Relaxed structures from a DFT study of Al at the coincidence interface of Cu(111) with N-terminated WC-type TaN(0001)

They can include metastable forms and reference structures, such as a clean host or a free molecule. Learned potentials proposed many of the starting structures, and made any amorphous part.

A slab (AlCu83N36Ta27), relaxed in r2SCAN with the first 30 atoms held:
147
Lattice="7.5849 4.3791 0 -7.5849 4.3791 0 0 0 35.15" pbc="T T F"
Ta 0.838 1.462 13.418
Ta -1.683 2.925 13.418
Ta 3.374 2.925 13.418
Ta -4.218 4.389 13.418
Ta 0.839 4.39 13.418
Ta 5.895 4.39 13.418
Ta -1.69 5.841 13.418
Ta 3.366 5.841 13.418
Ta 0.846 7.304 13.418
N -3.373 2.926 14.565
N 1.684 2.925 14.565
N -0.845 7.305 14.565
N -0.845 1.466 14.683
N -5.901 4.385 14.675
N -0.845 4.385 14.675
N 4.212 4.385 14.675
N -3.373 5.845 14.683
N 1.684 5.845 14.683
Cu 0.448 0.782 16.236
Cu -0.899 2.927 16.236
Cu 4.157 2.927 16.236
Cu -4.612 5.067 16.236
Cu 0.445 5.067 16.236
Cu 5.502 5.067 16.236
Cu -2.08 5.161 16.236
Cu 2.977 5.161 16.236
Cu 1.629 7.306 16.236
Cu -3.373 2.926 16.441
Cu 1.684 2.925 16.441
Cu -0.845 7.305 16.441
Al 2.524 1.47 5.389
N 1.737 2.833 6.367
N -5.848 4.484 6.365
N -3.486 5.848 6.366
N -0.821 1.47 6.5
N -3.388 2.952 6.503
N -0.845 4.398 6.479
N 4.196 4.367 6.5
N 1.673 5.852 6.479
N -0.847 7.309 6.475
Ta -1.685 2.931 7.537
Ta 0.86 4.352 7.521
Ta 5.899 4.383 7.535
Ta -1.722 5.846 7.517
Ta 3.363 5.845 7.537
Ta 0.857 7.335 7.517
Ta 0.78 1.468 7.622
Ta 3.398 2.978 7.622
Ta -4.188 4.338 7.621
N -0.848 1.466 9.122
N -3.371 2.922 9.121
N 1.677 2.937 9.085
N -5.907 4.375 9.084
N -0.843 4.388 9.093
N 4.213 4.388 9.122
N -3.361 5.845 9.084
N 1.681 5.845 9.093
N -0.843 7.301 9.092
Ta 0.842 1.466 10.514
Ta -1.687 2.928 10.514
Ta 3.368 2.925 10.514
Ta -4.216 4.386 10.513
Ta 0.838 4.389 10.499
Ta 5.898 4.384 10.513
Ta -1.683 5.845 10.498
Ta 3.367 5.846 10.514
Ta 0.838 7.301 10.498
N -0.846 1.466 11.931
N -3.373 2.926 11.926
N 1.682 2.928 11.924
N -5.903 4.383 11.929
N -0.844 4.387 11.927
N 4.212 4.386 11.931
N -3.371 5.845 11.93
N 1.682 5.845 11.928
N -0.844 7.303 11.922
Cu -5.905 4.388 18.299
Cu -0.848 4.387 18.298
Cu 4.208 4.388 18.298
Cu -2.105 2.178 18.365
Cu 0.396 2.203 18.366
Cu 2.951 2.178 18.367
Cu -3.361 4.404 18.365
Cu 1.696 4.404 18.364
Cu 6.752 4.403 18.365
Cu -2.133 6.582 18.366
Cu 0.422 6.557 18.366
Cu 2.924 6.583 18.365
Cu -0.849 1.471 20.434
Cu 1.676 1.464 20.414
Cu -4.646 3.668 20.414
Cu -2.107 3.662 20.412
Cu 0.412 3.667 20.411
Cu 2.95 3.663 20.412
Cu 5.465 3.667 20.411
Cu -0.854 5.842 20.411
Cu 4.204 5.845 20.411
Cu -3.379 5.851 20.438
Cu 1.678 5.853 20.434
Cu 0.421 8.042 20.411
Cu 0.416 0.743 22.488
Cu -3.377 2.937 22.476
Cu -0.847 2.936 22.483
Cu 1.68 2.935 22.476
Cu 4.205 2.937 22.488
Cu -4.644 5.124 22.494
Cu -2.115 5.123 22.488
Cu 0.412 5.124 22.484
Cu 2.943 5.127 22.483
Cu 5.469 5.124 22.484
Cu -0.853 7.313 22.47
Cu 1.677 7.319 22.488
Cu -2.112 2.211 24.544
Cu 0.422 2.206 24.548
Cu -0.849 4.394 24.546
Cu 1.681 4.4 24.544
Cu 4.203 4.402 24.546
Cu 6.734 4.394 24.543
Cu -2.12 6.585 24.548
Cu 0.41 6.59 24.543
Cu 2.943 6.597 24.548
Cu 2.941 2.207 24.559
Cu -5.904 4.4 24.561
Cu -3.38 4.399 24.559
Cu -0.848 1.482 26.594
Cu 1.698 1.47 26.646
Cu -4.643 3.695 26.646
Cu -2.124 3.675 26.606
Cu 0.413 3.668 26.596
Cu 2.941 3.661 26.606
Cu 5.469 3.668 26.595
Cu -3.399 5.85 26.642
Cu -0.854 5.861 26.595
Cu 1.679 5.863 26.594
Cu 4.202 5.862 26.596
Cu 0.422 8.055 26.605
Cu 0.386 0.75 28.616
Cu -3.368 2.921 28.618
Cu -0.851 2.94 28.645
Cu 1.665 2.963 28.619
Cu 4.214 2.963 28.616
Cu -2.093 5.129 28.616
Cu 2.939 5.134 28.645
Cu -0.856 7.319 28.642
Cu 1.661 7.3 28.616
Cu 0.411 5.131 28.65
Cu 5.467 5.131 28.65
